Relaxed structures from a DFT study of a Si vacancy near the interface of Si4O5N2 on Si(001)

They can include metastable forms and reference structures, such as a clean host or a free molecule. Learned potentials proposed many of the starting structures, and made any amorphous part.

A periodic cell (H6N22O54Si153), relaxed in HSE06:
235
Lattice="11.5491 0 0 0 11.5491 0 -0.5436 -0.5228 28.8671" pbc="T T T"
Si 9.664 3.575 0.087
O 10.909 7.393 0.128
O 0.437 0.093 0.238
Si 10.364 0.335 0.27
O 3.316 11.426 0.333
O 9.952 1.951 0.471
O 5.142 6.043 0.636
Si 4.951 11.27 0.613
Si 2.216 3.611 0.704
Si 4.575 7.554 0.701
Si 5.251 3.317 0.813
Si 9.487 7.501 1.006
Si 2.277 7.618 1.047
Si 1.849 11.476 1.102
O 5.568 8.101 1.87
Si 9.559 9.816 1.903
Si 9.501 5.331 2.014
Si 5.523 1.485 2.133
Si 5.512 5.247 2.059
Si 1.858 5.558 2.076
Si 1.844 1.889 2.297
Si 1.79 9.507 2.325
Si 5.534 9.699 2.29
Si 7.522 5.563 3.316
Si 11.414 5.543 3.391
Si 7.639 9.718 3.366
Si 7.494 1.767 3.465
Si 3.705 5.586 3.543
Si 11.319 9.52 3.475
Si 11.431 1.842 3.589
Si 3.735 1.759 3.663
Si 3.664 9.613 3.709
Si 7.566 7.61 4.618
Si 11.351 7.52 4.746
Si 7.495 3.719 4.795
Si 7.57 -0.074 4.886
Si 3.722 3.717 4.95
Si 11.39 3.746 4.904
Si 3.715 7.559 4.862
Si 11.386 11.426 4.858
Si 3.658 -0.083 5.063
Si 5.687 7.575 6.132
Si 9.429 7.555 6.112
Si 9.482 -0.099 6.234
Si 9.424 3.729 6.199
Si 1.735 7.555 6.152
Si 1.702 -0.11 6.297
Si 1.767 3.712 6.268
Si 5.648 3.723 6.268
Si 5.652 11.423 6.269
Si 9.433 5.667 7.548
Si 1.731 9.467 7.548
Si 9.459 9.479 7.523
Si 1.738 1.801 7.631
Si 5.641 1.788 7.609
Si 9.467 1.812 7.593
Si 1.758 5.67 7.583
Si 5.653 5.683 7.567
Si 5.639 9.466 7.561
Si 3.695 1.773 8.935
Si 3.707 5.676 8.929
Si 11.367 5.659 8.932
Si 3.669 9.482 8.882
Si 7.555 9.495 8.922
Si 11.375 9.493 8.911
Si 7.548 1.775 8.96
Si 11.379 1.796 8.974
Si 7.545 5.664 8.955
Si -0.159 -0.151 10.317
Si 3.677 -0.163 10.28
Si 7.539 -0.15 10.328
Si -0.161 3.719 10.298
Si 3.697 3.704 10.261
Si 7.533 3.707 10.277
Si -0.158 7.604 10.288
Si 3.67 7.612 10.289
Si 7.545 7.6 10.301
Si 1.785 3.679 11.638
Si 5.61 3.703 11.63
Si 9.449 3.663 11.618
Si 9.478 7.622 11.642
Si 5.598 7.676 11.629
Si 1.781 -0.162 11.688
Si 5.578 -0.152 11.666
Si 9.471 -0.144 11.688
Si 1.756 7.574 11.676
Si 9.496 5.627 12.848
Si 5.55 5.706 12.854
Si 5.575 1.772 13.014
Si 1.768 5.599 12.974
Si 1.761 1.769 13.056
Si 9.456 1.776 13.054
Si 1.815 9.477 13.092
Si 5.628 9.538 13.123
Si 9.462 9.508 13.086
Si 7.529 5.783 14.042
Si -0.201 5.449 14.257
Si 3.709 5.681 14.314
Si -0.17 1.722 14.439
Si 7.492 1.733 14.379
Si 3.686 1.822 14.436
Si -0.141 9.432 14.409
Si 3.724 9.467 14.537
Si 7.568 9.636 14.523
Si 7.342 3.867 15.285
Si -0.114 7.373 15.536
Si 7.539 7.552 15.587
Si 3.626 3.815 15.747
Si -0.176 -0.221 15.811
Si 3.74 -0.089 15.819
Si -0.253 3.624 15.836
Si 3.748 7.475 15.876
Si 7.626 -0.003 16.06
Si 9.076 3.865 16.751
Si 5.637 4.446 16.799
Si 9.492 7.084 16.774
Si 5.794 6.798 16.948
Si 1.699 6.879 16.93
Si 1.754 0.193 17.027
H 1.737 1.692 17.03
Si 1.717 4.374 17.063
Si 5.58 -0.033 17.319
N 9.299 5.433 17.415
Si 9.685 -0.031 17.477
O 8.307 2.761 17.772
O 1.393 7.833 18.238
O 5.359 10.119 18.212
O 6.05 3.946 18.343
N 5.654 1.347 18.435
N 9.762 7.641 18.411
O 10.249 1.118 18.536
O 1.993 3.71 18.547
O 6.298 6.98 18.503
O 9.466 10.238 18.452
Si 6.911 2.594 18.607
Si 9.703 6.017 18.949
Si 1.853 -0.05 19.364
Si 9.384 8.945 19.418
O 11.133 5.457 19.462
N 3.567 -0.098 19.619
O 3.42 8.672 19.574
Si 4.43 9.945 19.557
Si 1.814 8.371 19.695
Si 4.55 1.324 19.8
N 1.054 1.489 19.947
Si 7.145 7.067 19.884
Si 10.879 1.322 20.036
Si 1.931 3.04 20.026
N 7.802 8.67 20.023
O 7.423 2.295 20.104
N 8.489 5.93 20.125
N 1.196 9.991 20.057
N 3.488 2.521 20.575
O 1.353 7.103 20.688
O 10.378 9.034 20.749
Si 0.445 5.699 20.819
O 5.412 9.708 20.815
O 7.56 -0.316 20.855
O 10.618 -0.006 20.904
O 10.165 2.494 20.905
H 6.144 6.84 20.929
O 1.33 4.297 20.963
Si 7.011 9.732 21.089
Si 7.061 1.182 21.247
Si -0.097 10.194 21.178
N 5.379 1.173 21.349
Si 9.009 5.637 21.73
N 10.745 5.838 22.032
H 2.92 0.504 22.086
Si 3.883 1.608 22.075
O 8.625 4.146 22.214
Si 9.273 2.674 22.269
O 8.019 1.654 22.46
O 8.076 6.668 22.561
O 7.283 9.23 22.616
O 0.527 10.373 22.674
Si 7.194 7.777 23.324
O 5.607 7.389 23.38
O 3.936 2.043 23.645
O 10.205 2.483 23.572
Si 10.946 6.116 23.723
H 1.207 4.639 23.784
O 10.821 7.71 24.018
Si 0.987 10.882 24.169
H 7.046 4.367 24.342
O 2.485 -0.06 24.366
N 0.805 5.371 24.352
O 3.184 8.023 24.365
O 9.619 5.534 24.47
O 0.033 0.546 24.644
Si 4.675 7.471 24.702
Si 3.566 1.032 24.906
Si 10.46 1.662 24.938
N 7.798 7.713 24.929
N 0.858 9.463 25.119
N 7.094 4.927 25.18
Si 8.357 6.065 25.334
Si 10.876 8.737 25.272
O 9.746 9.887 25.278
O 4.884 0.227 25.386
O 4.589 5.993 25.396
O 9.129 0.897 25.452
Si 2.145 8.441 25.56
N 5.336 8.587 25.828
Si 1.273 5.474 26.012
Si 7.018 8.796 26.034
N 7.238 10.511 25.988
O 3.043 1.943 26.135
O 10.925 2.699 26.083
Si 8.871 10.988 26.102
Si 5.727 5.123 26.184
O 1.715 7.02 26.22
O 2.438 4.438 26.45
Si 5.891 -0.13 26.62
O 10.809 7.901 26.646
O 2.91 9.298 26.685
N 5.11 3.644 26.797
Si 3.411 3.27 27.027
N 8.834 6.122 26.968
N -0.096 5.204 27.051
Si 4.418 9.065 27.184
O 6.425 1.239 27.277
Si 10.42 6.527 27.411
Si 10.96 3.574 27.459
O 6.286 5.989 27.45
O 7.416 8.36 27.549
O 9.321 10.981 27.655
Si 6.156 2.724 27.886
N 5.066 10.511 27.862
Si 7.602 6.787 27.972
O 7.659 3.257 28.226
O 4.379 7.874 28.252
O 0.587 2.916 28.371
H 1.237 7.246 28.537
N 3.203 2.974 28.739

A periodic cell (H6N22O54Si153), relaxed in HSE06:
235
Lattice="11.5491 0 0 0 11.5491 0 -0.5436 -0.5228 28.8671" pbc="T T T"
O 10.908 7.479 0.217
O 0.574 11.183 0.173
O 3.417 11.238 0.331
O 5.112 6.049 0.568
Si 10.559 11.487 0.594
Si 2.174 3.562 0.679
Si 4.575 7.571 0.666
Si 5.045 11.283 0.682
Si 5.204 3.296 0.788
Si 2.288 7.594 1.064
Si 9.477 7.639 1.117
Si 1.96 11.295 1.09
O 10.556 1.21 1.642
O 5.62 8.084 1.802
Si 9.391 5.511 1.937
Si 5.45 5.24 2.001
Si 1.841 5.511 2.037
Si 9.58 9.756 2.033
Si 5.588 1.506 2.156
Si 1.914 1.775 2.197
Si 5.598 9.659 2.31
Si 1.85 9.421 2.424
Si 11.328 1.59 3.116
Si 7.733 1.766 3.235
Si 7.429 5.531 3.293
Si 11.364 5.46 3.281
Si 3.668 5.54 3.519
Si 11.359 9.396 3.538
Si 7.637 9.705 3.453
Si 3.752 1.7 3.592
Si 3.737 9.538 3.751
Si 11.229 3.518 4.607
Si 7.534 7.562 4.623
Si 7.412 3.6 4.699
Si 11.324 7.385 4.74
Si 7.514 0.03 4.821
Si 11.324 11.395 4.756
Si 3.666 3.644 4.895
Si 3.71 7.484 4.875
Si 3.649 11.437 5.037
Si 1.625 3.596 6.079
Si 9.361 3.649 6.072
Si 1.707 7.47 6.13
Si 5.669 7.513 6.148
Si 9.401 7.479 6.099
Si 5.601 3.684 6.208
Si 1.648 11.409 6.204
Si 5.64 11.401 6.242
Si 9.428 11.419 6.16
Si 9.435 1.77 7.531
Si 1.688 5.541 7.486
Si 5.617 5.61 7.548
Si 9.408 5.566 7.483
Si 1.678 9.431 7.475
Si 5.607 9.439 7.529
Si 9.425 9.445 7.465
Si 1.686 1.758 7.554
Si 5.603 1.763 7.578
Si 3.619 9.448 8.826
Si 3.644 1.742 8.881
Si 7.523 1.737 8.917
Si 11.341 1.756 8.924
Si 3.641 5.594 8.864
Si 7.525 5.589 8.913
Si 11.331 5.591 8.883
Si 7.529 9.452 8.883
Si 11.337 9.455 8.863
Si 3.659 3.654 10.235
Si 7.522 7.544 10.25
Si -0.19 7.554 10.233
Si 3.614 7.556 10.218
Si 3.635 11.352 10.235
Si -0.188 3.667 10.269
Si 7.512 3.654 10.258
Si -0.191 11.36 10.277
Si 7.513 11.361 10.289
Si 5.545 -0.187 11.625
Si 1.753 3.639 11.621
Si 9.428 3.622 11.602
Si 5.58 3.66 11.601
Si 1.72 7.535 11.636
Si 5.557 7.623 11.564
Si 9.452 7.58 11.603
Si 1.748 -0.196 11.659
Si 9.444 -0.18 11.659
Si 9.474 5.595 12.828
Si 5.523 5.669 12.822
Si 1.737 1.731 13.041
Si 5.55 1.732 12.992
Si 9.434 1.736 13.039
Si 1.741 5.568 12.951
Si 1.785 9.441 13.063
Si 5.598 9.492 13.075
Si 9.439 9.47 13.055
Si 7.502 5.755 14.02
Si -0.223 5.431 14.245
Si 3.687 5.65 14.293
Si -0.192 1.694 14.429
Si 7.468 1.705 14.366
Si 3.667 1.787 14.425
Si -0.167 9.405 14.394
Si 3.703 9.433 14.507
Si 7.541 9.597 14.492
Si 7.328 3.845 15.275
Si -0.13 7.351 15.538
Si 7.525 7.519 15.578
Si 3.61 3.788 15.736
Si -0.19 -0.246 15.807
Si 3.731 -0.129 15.809
Si -0.268 3.605 15.822
Si 3.738 7.447 15.858
Si 7.609 -0.038 16.044
Si 9.065 3.851 16.745
Si 5.623 4.427 16.791
Si 9.478 7.061 16.782
Si 1.693 6.864 16.927
Si 1.746 0.168 17.021
H 1.735 1.668 17.023
Si 5.785 6.779 16.953
Si 1.701 4.358 17.055
Si 5.571 -0.066 17.317
N 9.285 5.41 17.439
Si 9.674 -0.049 17.477
O 8.296 2.737 17.758
O 5.362 10.105 18.246
O 6.04 3.927 18.337
O 1.412 7.812 18.252
N 5.644 1.329 18.424
N 9.742 7.625 18.424
O 10.234 1.103 18.545
O 6.293 6.966 18.516
O 9.461 10.226 18.465
Si 6.901 2.575 18.592
O 1.962 3.713 18.554
Si 9.684 6.005 18.97
Si 1.847 -0.059 19.363
Si 9.38 8.935 19.431
O 11.105 5.452 19.515
N 3.56 -0.109 19.634
O 3.425 8.664 19.619
Si 4.436 9.938 19.592
Si 1.818 8.363 19.707
Si 4.54 1.318 19.785
Si 7.132 7.067 19.9
Si 10.867 1.314 20.041
N 1.044 1.484 19.953
Si 1.916 3.039 20.029
O 7.42 2.285 20.091
N 7.801 8.664 20.05
N 1.193 9.983 20.067
N 8.477 5.933 20.163
N 3.481 2.522 20.565
O 1.35 7.102 20.71
O 10.377 9.027 20.764
O 7.567 -0.316 20.879
O 10.611 -0.013 20.914
O 10.155 2.481 20.927
Si 0.44 5.705 20.852
O 5.422 9.705 20.858
O 1.319 4.295 20.985
H 6.145 6.844 20.961
Si 7.026 9.73 21.122
Si 7.052 1.183 21.24
Si -0.096 10.193 21.186
N 5.372 1.169 21.332
Si 9.021 5.649 21.757
H 2.904 0.528 22.092
Si 3.886 1.614 22.062
N 10.747 5.886 22.085
Si 9.26 2.668 22.287
O 8.655 4.161 22.262
O 7.985 1.674 22.466
O 8.127 6.668 22.646
O 7.356 9.247 22.657
O 0.529 10.396 22.689
O 5.691 7.445 23.447
Si 7.28 7.806 23.392
O 3.985 2.042 23.634
O 10.16 2.456 23.606
H 1.254 4.835 23.777
Si 10.941 6.237 23.764
O 10.751 7.834 24.058
Si 1.01 10.926 24.17
O 2.52 -0.044 24.364
H 7.094 4.404 24.432
N 0.841 5.549 24.361
O 3.255 8.137 24.38
O 9.686 5.605 24.622
O 0.069 0.594 24.658
Si 4.737 7.581 24.742
Si 3.603 1.052 24.904
Si 10.511 1.713 24.991
N 7.885 7.754 25.025
N 0.876 9.516 25.142
N 7.11 4.994 25.251
Si 10.883 8.826 25.342
O 4.917 0.263 25.436
O 4.602 6.106 25.434
Si 8.387 6.091 25.44
Si 2.207 8.554 25.57
O 9.82 10.013 25.566
O 9.25 1 25.709
N 5.426 8.683 25.869
O 11.04 2.85 26.014
Si 1.338 5.613 26.008
O 3.042 1.995 26.089
Si 7.105 8.902 26.083
N 7.335 10.615 26.116
Si 5.713 5.215 26.219
O 1.787 7.146 26.261
Si 8.95 -0.432 26.405
O 2.438 4.503 26.401
Si 5.94 -0.051 26.678
O 10.746 7.921 26.672
O 2.986 9.446 26.651
N 5.063 3.738 26.771
Si 3.384 3.32 26.991
N 0.002 5.334 27.076
N 8.856 5.979 27.198
Si 4.464 9.163 27.212
O 6.457 1.353 27.273
Si 11.012 3.712 27.386
O 6.303 6.116 27.464
Si 10.505 6.598 27.523
O 7.569 8.431 27.572
Si 6.105 2.829 27.849
N 5.153 10.566 27.915
O 9.295 -0.332 28.004
O 7.568 3.534 27.963
Si 7.567 6.905 28.103
O 4.357 7.927 28.224
O 0.428 2.946 28.425
Si 8.913 4.321 28.352
H 1.223 7.302 28.571
N 3.151 2.974 28.678

A periodic cell (H6N22O54Si153, charge -1, net moment 1 μB), relaxed in HSE06:
235
Lattice="11.5491 0 0 0 11.5491 0 -0.5436 -0.5228 28.8671" pbc="T T T"
Si 9.656 3.583 0.089
O 10.902 7.4 0.138
O 0.444 0.094 0.229
Si 10.371 0.337 0.279
O 3.318 11.443 0.346
O 9.956 1.958 0.403
O 5.141 6.045 0.638
Si 4.954 11.302 0.64
Si 2.206 3.582 0.723
Si 4.573 7.555 0.714
Si 5.247 3.288 0.836
Si 9.484 7.503 1.03
Si 2.275 7.614 1.066
Si 1.849 11.497 1.116
O 5.575 8.109 1.868
Si 9.557 9.826 1.919
Si 9.496 5.322 2.025
Si 5.512 5.237 2.057
Si 1.852 5.545 2.082
Si 5.577 1.483 2.185
Si 1.792 1.89 2.342
Si 1.787 9.516 2.328
Si 5.539 9.708 2.295
Si 7.728 1.775 3.319
Si 7.517 5.542 3.331
Si 11.411 5.521 3.404
Si 7.638 9.737 3.383
Si 11.242 1.829 3.471
Si 3.704 5.574 3.545
Si 11.321 9.532 3.491
Si 3.729 1.756 3.633
Si 3.665 9.617 3.711
Si 7.564 7.609 4.609
Si 11.348 7.515 4.739
Si 11.384 -0.081 4.838
Si 7.574 -0.004 4.845
Si 7.499 3.655 4.763
Si 3.723 3.699 4.946
Si 11.383 3.685 4.873
Si 3.714 7.557 4.855
Si 3.656 -0.071 5.059
Si 1.732 7.55 6.146
Si 5.687 7.574 6.125
Si 9.426 7.552 6.107
Si 9.475 -0.1 6.211
Si 1.753 3.7 6.244
Si 5.662 3.715 6.245
Si 9.421 3.724 6.177
Si 5.667 11.434 6.24
Si 1.692 -0.108 6.28
Si 5.653 5.673 7.549
Si 9.432 5.656 7.533
Si 1.729 9.471 7.533
Si 5.64 9.478 7.54
Si 9.456 9.484 7.508
Si 1.738 1.797 7.621
Si 5.638 1.787 7.598
Si 9.465 1.808 7.577
Si 1.753 5.656 7.565
Si 3.694 1.772 8.925
Si 7.548 1.773 8.948
Si 3.704 5.67 8.912
Si 7.544 5.66 8.942
Si 11.365 5.656 8.919
Si 3.67 9.484 8.864
Si 7.553 9.495 8.909
Si 11.372 9.492 8.898
Si 11.375 1.793 8.962
Si -0.161 -0.153 10.307
Si 3.675 -0.164 10.27
Si 7.537 -0.151 10.317
Si -0.163 3.716 10.287
Si 3.695 3.703 10.252
Si 7.531 3.704 10.267
Si -0.16 7.601 10.275
Si 3.669 7.611 10.271
Si 7.543 7.598 10.287
Si 1.782 3.678 11.63
Si 5.608 3.702 11.622
Si 9.447 3.662 11.609
Si 9.476 7.621 11.631
Si 5.595 7.673 11.615
Si 1.779 -0.164 11.679
Si 5.576 -0.153 11.657
Si 9.469 -0.147 11.679
Si 1.755 7.574 11.663
Si 9.493 5.626 12.84
Si 5.548 5.706 12.846
Si 1.759 1.768 13.048
Si 5.572 1.77 13.007
Si 9.454 1.774 13.046
Si 1.765 5.6 12.965
Si 1.814 9.476 13.083
Si 5.626 9.535 13.113
Si 9.46 9.506 13.078
Si 7.526 5.781 14.036
Si -0.204 5.45 14.25
Si 3.706 5.681 14.307
Si -0.173 1.722 14.431
Si 7.49 1.732 14.373
Si 3.683 1.82 14.43
Si -0.141 9.431 14.404
Si 3.724 9.466 14.528
Si 7.565 9.632 14.516
Si 7.341 3.867 15.281
Si -0.115 7.372 15.534
Si 7.539 7.549 15.584
Si 3.623 3.815 15.741
Si -0.18 -0.22 15.807
Si 3.737 -0.092 15.815
Si -0.256 3.624 15.83
Si 3.748 7.475 15.871
Si 7.622 -0.005 16.055
Si 9.073 3.866 16.747
Si 5.635 4.445 16.795
Si 9.491 7.082 16.774
Si 5.794 6.796 16.944
Si 1.7 6.878 16.926
Si 1.751 0.19 17.024
H 1.739 1.69 17.032
Si 1.714 4.372 17.059
Si 5.577 -0.035 17.313
N 9.296 5.431 17.419
Si 9.682 -0.032 17.475
O 8.305 2.761 17.772
O 1.393 7.829 18.239
O 5.356 10.119 18.212
O 6.047 3.944 18.342
N 5.651 1.345 18.433
N 9.759 7.64 18.413
O 10.244 1.117 18.539
O 1.987 3.709 18.547
O 6.301 6.978 18.501
O 9.467 10.238 18.452
Si 6.908 2.593 18.604
Si 9.7 6.016 18.952
Si 1.849 -0.052 19.36
Si 9.383 8.945 19.419
O 11.129 5.458 19.469
N 3.563 -0.099 19.618
O 3.417 8.672 19.577
Si 4.427 9.945 19.556
Si 1.811 8.37 19.695
Si 4.546 1.323 19.797
N 1.05 1.488 19.948
Si 7.143 7.068 19.885
Si 10.875 1.321 20.038
Si 1.927 3.039 20.025
N 7.8 8.671 20.023
O 7.419 2.293 20.101
N 8.487 5.932 20.131
N 1.193 9.99 20.057
N 3.484 2.52 20.574
O 1.35 7.102 20.69
Si 0.44 5.699 20.827
O 10.376 9.034 20.75
O 5.409 9.709 20.814
O 7.557 -0.316 20.856
O 10.615 -0.008 20.905
O 10.162 2.491 20.91
H 6.138 6.842 20.926
O 1.326 4.295 20.964
Si 7.008 9.731 21.091
Si 7.057 1.182 21.245
Si -0.097 10.194 21.182
N 5.375 1.174 21.345
Si 9.005 5.642 21.738
N 10.742 5.84 22.04
H 2.919 0.502 22.084
Si 3.881 1.607 22.076
O 8.621 4.147 22.214
Si 9.268 2.674 22.275
O 8.012 1.656 22.459
O 8.066 6.673 22.56
O 7.279 9.231 22.617
O 0.528 10.377 22.675
Si 7.188 7.78 23.335
O 5.6 7.397 23.39
O 3.936 2.041 23.644
O 10.194 2.482 23.579
Si 10.942 6.118 23.735
H 1.154 4.596 23.82
O 10.824 7.713 24.024
Si 0.985 10.887 24.176
O 2.483 -0.053 24.367
H 7.041 4.364 24.358
N 0.802 5.373 24.361
O 3.183 8.032 24.373
O 9.606 5.54 24.467
O 0.032 0.553 24.641
Si 4.672 7.477 24.718
Si 3.566 1.037 24.915
N 7.792 7.718 24.936
Si 10.458 1.666 24.952
N 0.856 9.469 25.123
N 7.086 4.933 25.19
Si 8.35 6.069 25.346
Si 10.873 8.74 25.281
O 9.743 9.89 25.274
O 4.882 0.23 25.392
O 4.585 5.997 25.405
O 9.132 0.895 25.468
Si 2.144 8.448 25.57
N 5.331 8.594 25.842
Si 1.269 5.477 26.027
Si 7.012 8.8 26.047
N 7.235 10.515 25.994
O 3.039 1.953 26.135
O 10.924 2.712 26.082
Si 8.871 10.984 26.118
Si 5.721 5.125 26.201
O 1.71 7.025 26.218
O 2.434 4.441 26.462
Si 5.889 -0.125 26.633
O 10.807 7.904 26.652
O 2.907 9.309 26.691
N 5.102 3.649 26.812
Si 3.405 3.271 27.05
N 8.832 6.129 26.974
N -0.1 5.211 27.06
Si 4.413 9.075 27.204
O 6.426 1.25 27.272
Si 10.417 6.532 27.425
Si 10.956 3.578 27.472
O 6.286 6 27.455
O 7.417 8.363 27.557
O 9.326 10.952 27.663
Si 6.15 2.726 27.906
N 5.063 10.521 27.874
Si 7.603 6.791 27.99
O 7.653 3.274 28.221
O 4.365 7.872 28.255
O 0.589 2.917 28.368
H 1.242 7.236 28.552
N 3.197 2.957 28.753

A periodic cell (H6N22O54Si153, charge -1, net moment 1 μB), relaxed in HSE06:
235
Lattice="11.5491 0 0 0 11.5491 0 -0.5436 -0.5228 28.8671" pbc="T T T"
Si 9.705 3.601 0.071
O 10.906 7.412 0.139
Si 10.691 0.429 0.172
O 10.106 1.999 0.337
O 3.213 11.466 0.308
O 5.111 6.05 0.641
Si 4.851 11.325 0.63
Si 2.191 3.589 0.699
Si 4.543 7.561 0.701
Si 5.239 3.295 0.845
Si 1.659 -0.004 0.981
Si 9.49 7.396 1.049
Si 2.238 7.629 1.041
O 9.839 10.908 1.1
O 5.521 8.12 1.871
Si 9.506 5.249 2.033
Si 5.49 5.244 2.059
Si 1.836 5.551 2.067
Si 9.509 9.604 2.089
Si 5.516 1.479 2.185
Si 1.707 1.882 2.301
Si 1.687 9.559 2.255
Si 5.458 9.721 2.287
Si 7.686 1.753 3.31
Si 7.504 5.519 3.323
Si 11.41 5.489 3.414
Si 7.54 9.692 3.425
Si 11.174 1.818 3.473
Si 3.677 5.573 3.541
Si 3.649 1.747 3.604
Si 11.319 9.469 3.571
Si 3.568 9.633 3.668
Si 7.523 7.572 4.629
Si 7.537 -0.019 4.849
Si 7.467 3.633 4.758
Si 11.345 7.457 4.787
Si 3.663 7.567 4.832
Si 11.347 11.457 4.845
Si 3.678 3.686 4.931
Si 11.368 3.66 4.886
Si 3.606 -0.074 5.043
Si 9.396 7.532 6.118
Si 5.637 7.56 6.12
Si 5.623 3.698 6.231
Si 9.393 3.709 6.174
Si 1.721 7.523 6.177
Si 5.622 11.425 6.23
Si 9.44 11.433 6.216
Si 1.73 3.686 6.258
Si 1.658 11.432 6.285
Si 9.403 5.637 7.539
Si 5.61 5.655 7.542
Si 1.703 9.461 7.539
Si 5.609 9.468 7.533
Si 9.43 9.469 7.513
Si 1.714 1.783 7.632
Si 5.605 1.775 7.593
Si 9.438 1.796 7.578
Si 1.736 5.633 7.589
Si 3.671 1.759 8.933
Si 7.519 1.762 8.944
Si 3.683 5.65 8.93
Si 7.507 5.647 8.935
Si 11.338 5.642 8.927
Si 3.646 9.473 8.868
Si 7.523 9.484 8.906
Si 11.348 9.481 8.903
Si 11.348 1.783 8.966
Si -0.182 -0.163 10.311
Si 3.657 -0.177 10.276
Si 7.515 -0.161 10.316
Si -0.185 3.704 10.295
Si 3.676 3.686 10.265
Si 7.505 3.693 10.265
Si -0.181 7.59 10.279
Si 3.649 7.599 10.275
Si 7.517 7.585 10.284
Si 1.762 3.667 11.637
Si 5.591 3.691 11.63
Si 9.423 3.653 11.611
Si 9.452 7.611 11.63
Si 5.576 7.664 11.619
Si 1.761 -0.173 11.683
Si 5.56 -0.163 11.662
Si 9.448 -0.155 11.681
Si 1.736 7.564 11.666
Si 9.477 5.618 12.843
Si 5.534 5.697 12.85
Si 5.56 1.76 13.013
Si 9.437 1.766 13.049
Si 1.751 5.591 12.969
Si 1.744 1.758 13.055
Si 1.799 9.466 13.086
Si 5.612 9.526 13.117
Si 9.443 9.497 13.078
Si 7.512 5.777 14.042
Si -0.218 5.444 14.253
Si 3.695 5.674 14.31
Si -0.187 1.715 14.436
Si 7.478 1.727 14.38
Si 3.673 1.813 14.434
Si -0.157 9.422 14.402
Si 3.711 9.458 14.532
Si 7.553 9.626 14.52
Si 7.334 3.863 15.287
Si -0.124 7.366 15.537
Si 7.531 7.545 15.591
Si 3.617 3.809 15.744
Si -0.184 -0.232 15.807
Si 3.734 -0.099 15.819
Si -0.262 3.619 15.834
Si 3.741 7.468 15.875
Si 7.618 -0.012 16.058
Si 9.07 3.866 16.752
Si 5.628 4.443 16.8
Si 9.485 7.083 16.781
Si 1.694 6.876 16.929
Si 1.747 0.185 17.024
H 1.726 1.684 17.027
Si 5.789 6.795 16.956
Si 1.712 4.369 17.062
Si 5.575 -0.04 17.319
N 9.291 5.432 17.426
Si 9.682 -0.039 17.473
O 8.302 2.759 17.773
O 1.397 7.833 18.24
O 5.359 10.116 18.221
O 6.042 3.942 18.345
N 5.651 1.342 18.436
N 9.761 7.641 18.419
O 10.253 1.113 18.527
O 1.997 3.706 18.548
O 6.298 6.977 18.513
O 9.465 10.238 18.46
Si 6.905 2.592 18.604
Si 9.702 6.017 18.957
Si 1.855 -0.053 19.362
Si 9.387 8.947 19.428
O 11.135 5.459 19.466
N 3.568 -0.101 19.627
O 3.422 8.671 19.587
Si 4.433 9.943 19.567
Si 1.815 8.371 19.698
Si 4.552 1.321 19.804
N 1.059 1.489 19.944
Si 7.146 7.069 19.894
Si 10.882 1.325 20.025
Si 1.938 3.038 20.027
N 7.805 8.671 20.034
O 7.418 2.299 20.101
N 8.492 5.937 20.138
N 1.197 9.991 20.059
N 3.494 2.52 20.582
O 1.357 7.101 20.689
Si 0.449 5.696 20.823
O 10.382 9.044 20.759
O 5.418 9.709 20.825
O 7.566 -0.312 20.854
O 10.623 0.003 20.904
O 10.162 2.506 20.876
H 6.147 6.841 20.942
O 1.335 4.294 20.962
Si 7.018 9.736 21.101
Si 7.069 1.185 21.247
Si -0.089 10.205 21.187
N 5.386 1.169 21.349
Si 9.016 5.65 21.744
N 10.754 5.833 22.037
H 2.922 0.515 22.097
Si 3.897 1.607 22.086
O 8.627 4.155 22.215
Si 9.285 2.686 22.252
O 8.034 1.663 22.451
O 8.096 6.693 22.575
O 7.304 9.251 22.631
O 0.549 10.401 22.675
O 5.642 7.414 23.411
Si 7.227 7.802 23.357
O 10.249 2.497 23.529
O 3.982 2.028 23.657
Si 10.968 6.106 23.73
H 1.161 4.563 23.822
O 10.875 7.701 24.015
Si 1.02 10.904 24.177
N 0.829 5.358 24.348
O 2.531 -0.063 24.381
H 7.059 4.377 24.359
O 3.234 8.059 24.377
O 9.629 5.542 24.47
O 0.082 0.584 24.645
Si 4.718 7.505 24.739
Si 3.622 1.022 24.93
Si 10.483 1.687 24.911
N 7.83 7.732 24.96
N 0.883 9.479 25.115
N 7.104 4.945 25.191
O 9.763 9.885 25.185
Si 10.901 8.744 25.256
O 4.949 0.227 25.413
O 9.139 0.904 25.359
O 4.615 6.026 25.428
Si 8.375 6.073 25.352
Si 2.175 8.462 25.559
N 5.385 8.628 25.861
Si 1.299 5.484 26.01
O 3.079 1.941 26.142
O 10.907 2.741 26.051
Si 7.072 8.809 26.099
N 7.334 10.526 26.122
Si 8.983 11.009 26.083
Si 5.741 5.127 26.209
O 1.731 7.035 26.19
O 2.46 4.441 26.445
O 10.81 7.929 26.643
Si 5.934 -0.121 26.683
O 2.931 9.316 26.688
N 5.123 3.651 26.821
Si 3.424 3.271 27.049
N -0.071 5.237 27.043
N 8.858 6.12 26.979
Si 4.434 9.087 27.212
O 6.449 1.26 27.318
Si 10.967 3.61 27.44
Si 10.438 6.552 27.422
O 9.766 -0.48 27.5
O 6.305 5.98 27.476
O 7.45 8.335 27.604
Si 6.169 2.74 27.932
N 5.048 10.538 27.898
Si 7.627 6.755 28.008
O 7.679 3.276 28.242
O 4.371 7.864 28.241
O 0.609 2.925 28.312
H 1.23 7.213 28.515
N 3.196 2.963 28.751
